Relaxed structures from a DFT study of the gas-phase ligand exchange CuCl + AlH(CH3)2 → CuH + Al(CH3)2Cl

They can include metastable forms and fragments. Learned potentials proposed many of the starting structures.

An intermediate (1 Al, 2 C, 1 Cl, 1 Cu and 7 H atoms, singlet), relaxed in ωB97X-D3(BJ):
12
pbc="F F F"
Cu 0.518 -2.617 -0.317
Cl -0.208 -1.426 -2.077
Al 0.035 -0.233 -0.068
C 1.543 0.983 -0.269
H 1.831 1.434 0.696
H 1.296 1.811 -0.956
H 2.432 0.473 -0.676
C -1.742 0.233 0.577
H -1.708 0.629 1.607
H -2.203 1.011 -0.056
H -2.421 -0.635 0.577
H 0.628 -1.662 0.96

The reactants' complex (1 Al, 2 C, 1 Cl, 1 Cu and 7 H atoms, singlet), relaxed in ωB97X-D3(BJ):
12
pbc="F F F"
Cu -0.339 -0.473 -2.096
Cl -0.09 -2.488 -1.194
Al -0.477 -0.674 0.271
C -0.627 1.187 -1.011
H 0.277 1.792 -1.19
H -0.926 1.43 0.03
H -1.461 1.607 -1.601
C 1.141 -0.412 1.319
H 1.343 -1.285 1.962
H 2.025 -0.269 0.674
H 1.065 0.469 1.979
H -1.933 -0.884 0.856
